Relaxed structures: GaAs/AlAs0.4375P0.1875Sb0.375 on GaAs(001)

Each layer is strained to the substrate's lattice, and an alloy is one quasirandom cell.

Bulk AlAs0.4375P0.1875Sb0.375, strained in its (001) plane (16 Al, 7 As, 3 P and 6 Sb atoms), relaxed in r2SCAN+rVV10:
32
Lattice="7.9917 0 0 0 7.9917 0 0 0 11.9205" pbc="T T T"
Al 7.983 4.126 0.594
Al 4 3.985 0.724
Al 7.943 7.887 0.841
Al 4.049 7.98 0.961
Sb 1.951 4.025 2.294
Sb 6.037 4.021 2.295
As 1.961 7.946 2.297
P 6.035 7.943 2.301
Al 6.11 1.846 3.721
Al 1.873 1.89 3.78
Al 6 6.124 3.833
Al 1.996 6.087 3.892
Sb 4.014 1.976 5.274
As 7.963 1.963 5.297
As 4.021 6.035 5.283
As 7.971 6.026 5.284
Al 7.942 4.006 6.691
Al 7.946 7.982 6.734
Al 4.05 4.112 6.791
Al 4.045 7.892 6.838
As 1.967 4.038 8.136
P 6.03 4.037 8.136
As 1.966 7.955 8.13
P 6.03 7.958 8.138
Al 6.004 1.988 9.409
Al 1.995 1.98 9.492
Al 6.094 6.012 9.523
Al 1.889 6.02 9.611
Sb 4.025 1.925 11.105
Sb 7.968 1.949 11.115
Sb 4.017 6.05 11.113
As 7.961 6.071 11.097

A superlattice of the two layers (24 Al, 35 As, 24 Ga, 4 P and 9 Sb atoms), relaxed in r2SCAN:
96
Lattice="7.9917 0 0 0 7.9917 0 0 0 34.8275" pbc="T T T"
Ga 7.984 4.003 0.65
Ga 4.005 4.076 0.705
Ga 0.001 7.985 0.746
Ga 3.994 7.935 0.805
As 1.986 4.012 2.098
As 6.007 4.012 2.114
As 1.984 7.979 2.174
As 6.007 7.98 2.173
Ga 1.998 2.015 3.537
Ga 5.994 2.011 3.543
Ga 1.979 5.979 3.565
Ga 6.011 5.983 3.57
As 0.001 2.007 4.959
As 3.995 2.007 4.957
As 0 5.985 4.993
As 3.994 5.985 4.96
Ga 0.001 0.007 6.381
Ga 3.995 0 6.37
Ga 0 3.989 6.391
Ga 3.996 3.996 6.381
As 2 0.002 7.795
As 5.992 0.002 7.795
As 2 3.993 7.794
As 5.992 3.993 7.794
Ga 1.999 2.001 9.208
Ga 5.993 2.002 9.209
Ga 1.999 5.989 9.206
Ga 5.993 5.989 9.207
As 0.001 2.007 10.623
As 3.995 2.009 10.618
As 0.001 5.981 10.622
As 3.995 5.982 10.622
Ga 3.997 0.003 12.007
Ga 7.991 7.99 12.014
Ga 0.004 3.994 12.062
Ga 3.992 3.991 12.057
As 2.002 0.001 13.41
As 5.989 0.002 13.412
As 2.002 3.989 13.493
As 5.99 3.99 13.477
Ga 5.98 6.024 14.848
Ga 1.997 1.95 14.874
Ga 5.995 1.963 14.864
Ga 2.009 6.034 14.857
As 7.986 6.058 16.247
As 4.001 1.929 16.294
As 7.987 1.936 16.295
As 3.999 6.049 16.294
Al 0.004 4.02 17.553
Al 3.99 3.987 17.587
Al 4.035 7.987 17.826
Al 7.954 7.964 17.796
Sb 1.982 4.013 19.215
Sb 6.008 4.01 19.193
As 1.983 7.964 19.218
P 6.011 7.963 19.198
Al 6.083 1.849 20.635
Al 1.894 1.892 20.709
Al 5.997 6.128 20.715
Al 1.999 6.09 20.789
Sb 4.015 1.978 22.21
As 7.957 1.963 22.19
As 4.024 6.038 22.18
As 7.967 6.027 22.171
Al 7.941 4.008 23.583
Al 7.945 7.981 23.627
Al 4.051 4.122 23.698
Al 4.046 7.887 23.746
As 1.964 4.04 25.033
P 6.034 4.039 25.033
As 1.962 7.952 25.029
P 6.034 7.956 25.037
Al 6.007 1.99 26.303
Al 1.992 1.981 26.388
Al 6.093 6.011 26.418
Al 1.89 6.017 26.509
Sb 4.027 1.924 27.996
Sb 7.966 1.957 28.012
Sb 4.019 6.04 28.009
As 7.958 6.073 27.985
Al 7.975 4.135 29.409
Al 4.008 3.977 29.545
Al 7.939 7.885 29.643
Al 4.055 7.977 29.767
Sb 1.948 4.03 31.098
Sb 6.041 4.025 31.126
As 1.96 7.939 31.083
P 6.039 7.936 31.109
Al 6.127 1.834 32.531
Al 1.861 1.881 32.557
Al 1.998 6.094 32.691
Al 5.997 6.132 32.664
Sb 4.001 1.961 34.032
As 7.982 1.945 34.101
As 7.986 6.043 34.096
As 4.004 6.055 34.099
